Relaxed surfaces of Nb3Mo2O12 (Pbcn)

Miller indices refer to the conventional cell with roughly a = 13.2 Å, b = 9.4 Å, c = 9.5 Å. A slab's termination, or an adsorbate's site, needn't be the most stable one. Unless it was free, the lattice is the bulk crystal's, which may come from another functional.

A (100) slab with CO added as an adsorbate (1 C, 8 Mo, 12 Nb and 49 O atoms, net moment 12 μB), relaxed in r2SCAN with the first 50 atoms held:
70
Lattice="9.4963 0 0 0 9.588 0 0 0 27.9105" pbc="T T F"
O 1.777 0.14 6.321
O 7.719 4.934 6.321
O 1.608 3.091 7.02
O 7.888 7.885 7.02
O 8.699 0.9 7.53
Nb 1.095 1.222 7.456
O 0.798 5.694 7.53
Nb 8.401 6.016 7.456
Mo 2.275 4.562 7.938
Mo 7.221 9.356 7.938
O 6.01 1.191 8.309
O 3.9 3.346 8.303
O 3.486 5.985 8.309
O 5.596 8.14 8.303
O 1.756 0.746 9.129
O 7.741 5.54 9.129
Nb 4.978 2.397 9.395
Nb 4.519 7.191 9.395
O 1.756 4.157 9.681
O 7.74 8.951 9.681
O 6.032 3.607 10.3
O 3.465 8.401 10.3
O 3.897 1.506 10.603
O 5.6 6.3 10.603
Mo 2.381 0.304 10.971
Mo 7.115 5.098 10.971
O 8.689 3.979 11.223
O 0.808 8.773 11.223
Nb 1.018 3.679 11.29
Nb 8.478 8.473 11.29
O 1.353 1.888 11.563
O 8.143 6.682 11.563
O 1.776 4.703 12.649
O 7.72 9.497 12.649
O 6.524 4.703 12.761
O 2.972 9.497 12.761
O 6.102 1.888 13.848
O 3.395 6.682 13.848
Nb 5.766 3.679 14.121
Nb 3.73 8.473 14.121
O 3.94 3.979 14.188
O 5.556 8.773 14.188
Mo 7.13 0.304 14.439
Mo 2.367 5.098 14.439
O 8.645 1.506 14.807
O 0.851 6.3 14.807
O 1.283 3.607 15.11
O 8.213 8.401 15.11
O 6.504 4.157 15.73
O 2.992 8.951 15.73
Nb 0.256 2.379 16.014
Nb 9.273 7.2 16.036
O 2.998 5.429 16.228
O 6.51 0.734 16.269
O 1.311 1.197 16.965
O 8.251 5.955 17.088
O 8.683 3.306 17.172
O 0.825 8.122 17.176
Mo 7.08 4.501 17.466
Mo 2.444 9.328 17.643
O 3.985 0.825 17.942
O 5.605 5.616 17.881
Nb 3.706 5.897 17.918
Nb 5.863 1.177 17.961
O 3.266 7.71 18.272
O 6.362 3.054 18.381
O 6.605 0.113 19.076
O 2.993 4.853 19.081
C 1.719 0.131 19.587
O 1.305 0.344 20.617

A (100) slab (8 Mo, 12 Nb and 48 O atoms, net moment 12 μB), relaxed in r2SCAN with the first 50 atoms held:
68
Lattice="9.4963 0 0 0 9.588 0 0 0 27.9105" pbc="T T F"
O 1.777 0.14 6.321
O 7.719 4.934 6.321
O 1.608 3.091 7.02
O 7.888 7.885 7.02
O 8.699 0.9 7.53
Nb 1.095 1.222 7.456
O 0.798 5.694 7.53
Nb 8.401 6.016 7.456
Mo 2.275 4.562 7.938
Mo 7.221 9.356 7.938
O 6.01 1.191 8.309
O 3.9 3.346 8.303
O 3.486 5.985 8.309
O 5.596 8.14 8.303
O 1.756 0.746 9.129
O 7.741 5.54 9.129
Nb 4.978 2.397 9.395
Nb 4.519 7.191 9.395
O 1.756 4.157 9.681
O 7.74 8.951 9.681
O 6.032 3.607 10.3
O 3.465 8.401 10.3
O 3.897 1.506 10.603
O 5.6 6.3 10.603
Mo 2.381 0.304 10.971
Mo 7.115 5.098 10.971
O 8.689 3.979 11.223
O 0.808 8.773 11.223
Nb 1.018 3.679 11.29
Nb 8.478 8.473 11.29
O 1.353 1.888 11.563
O 8.143 6.682 11.563
O 1.776 4.703 12.649
O 7.72 9.497 12.649
O 6.524 4.703 12.761
O 2.972 9.497 12.761
O 6.102 1.888 13.848
O 3.395 6.682 13.848
Nb 5.766 3.679 14.121
Nb 3.73 8.473 14.121
O 3.94 3.979 14.188
O 5.556 8.773 14.188
Mo 7.13 0.304 14.439
Mo 2.367 5.098 14.439
O 8.645 1.506 14.807
O 0.851 6.3 14.807
O 1.283 3.607 15.11
O 8.213 8.401 15.11
O 6.504 4.157 15.73
O 2.992 8.951 15.73
Nb 0.239 2.391 16.027
Nb 9.258 7.186 16.028
O 6.503 0.742 16.282
O 2.992 5.534 16.281
O 1.264 1.185 17.112
O 8.653 3.339 17.114
O 8.232 5.98 17.112
O 0.845 8.132 17.115
Mo 7.023 4.551 17.476
Mo 2.477 9.346 17.477
O 3.952 0.888 17.887
O 5.545 5.681 17.885
Nb 5.846 1.211 17.957
Nb 3.653 6.005 17.956
O 6.359 3.079 18.393
O 3.14 7.872 18.393
O 6.532 0.127 19.088
O 2.969 4.922 19.089
